Relaxed crystal structures

La3Pd3In3H2 (P-62m), no spin, relaxed in r2SCAN:
{"group": "P-62m", "cell": {"a": 8.029, "c": 4.015}, "sites": [["La", "3f", 0.4087, 0, 0], ["Pd", "1a", 0, 0, 0], ["Pd", "2d", "1/3", "2/3", 0.5], ["In", "3g", 0.7542, 0, 0.5], ["H", "2c", "1/3", "2/3", 0]]}

Lu3Mg3In3H2 (P-62m), no spin, relaxed in r2SCAN:
{"group": "P-62m", "cell": {"a": 7.37, "c": 4.705}, "sites": [["Lu", "3f", 0.4363, 0, 0], ["In", "1a", 0, 0, 0], ["In", "2d", "1/3", "2/3", 0.5], ["Mg", "3g", 0.7594, 0, 0.5], ["H", "2c", "1/3", "2/3", 0]]}

Lu3CuZn2In3 (P-62m), relaxed in r2SCAN:
{"group": "P-62m", "cell": {"a": 7.091, "c": 4.248}, "sites": [["Lu", "3f", 0.4143, 0, 0], ["Cu", "1a", 0, 0, 0], ["Zn", "2d", "1/3", "2/3", 0.5], ["In", "3g", 0.7501, 0, 0.5]]}

Lu3PdZn2In3 (P-62m), relaxed in r2SCAN:
{"group": "P-62m", "cell": {"a": 7.246, "c": 4.153}, "sites": [["Lu", "3f", 0.4097, 0, 0], ["Pd", "1a", 0, 0, 0], ["Zn", "2d", "1/3", "2/3", 0.5], ["In", "3g", 0.7447, 0, 0.5]]}

Lu3CuZn2In3H (P-6), no spin, relaxed in r2SCAN:
{"group": "P-6", "cell": {"a": 7.104, "c": 4.229}, "sites": [["Lu", "3j", 0.4162, 0.0053, 0], ["Cu", "1a", 0, 0, 0], ["Zn", "1d", "1/3", "2/3", 0.5], ["Zn", "1f", "2/3", "1/3", 0.5], ["In", "3k", 0.2495, 0.2492, 0.5], ["H", "1c", "1/3", "2/3", 0]]}

LuZnIn (P-62m), relaxed in r2SCAN:
{"group": "P-62m", "cell": {"a": 7.11, "c": 4.324}, "sites": [["Lu", "3f", 0.4201, 0, 0], ["Zn", "1a", 0, 0, 0], ["Zn", "2d", "1/3", "2/3", 0.5], ["In", "3g", 0.7447, 0, 0.5]]}

CaZnIn (P-62m), relaxed in r2SCAN:
{"group": "P-62m", "cell": {"a": 7.529, "c": 4.304}, "sites": [["Ca", "3f", 0.4105, 0, 0], ["Zn", "1a", 0, 0, 0], ["Zn", "2d", "1/3", "2/3", 0.5], ["In", "3g", 0.7516, 0, 0.5]]}

Ca3PdIn3Ga2 (P-62m), relaxed in r2SCAN:
{"group": "P-62m", "cell": {"a": 7.676, "c": 4.099}, "sites": [["Ca", "3f", 0.4056, 0, 0], ["Pd", "1a", 0, 0, 0], ["Ga", "2d", "1/3", "2/3", 0.5], ["In", "3g", 0.7495, 0, 0.5]]}
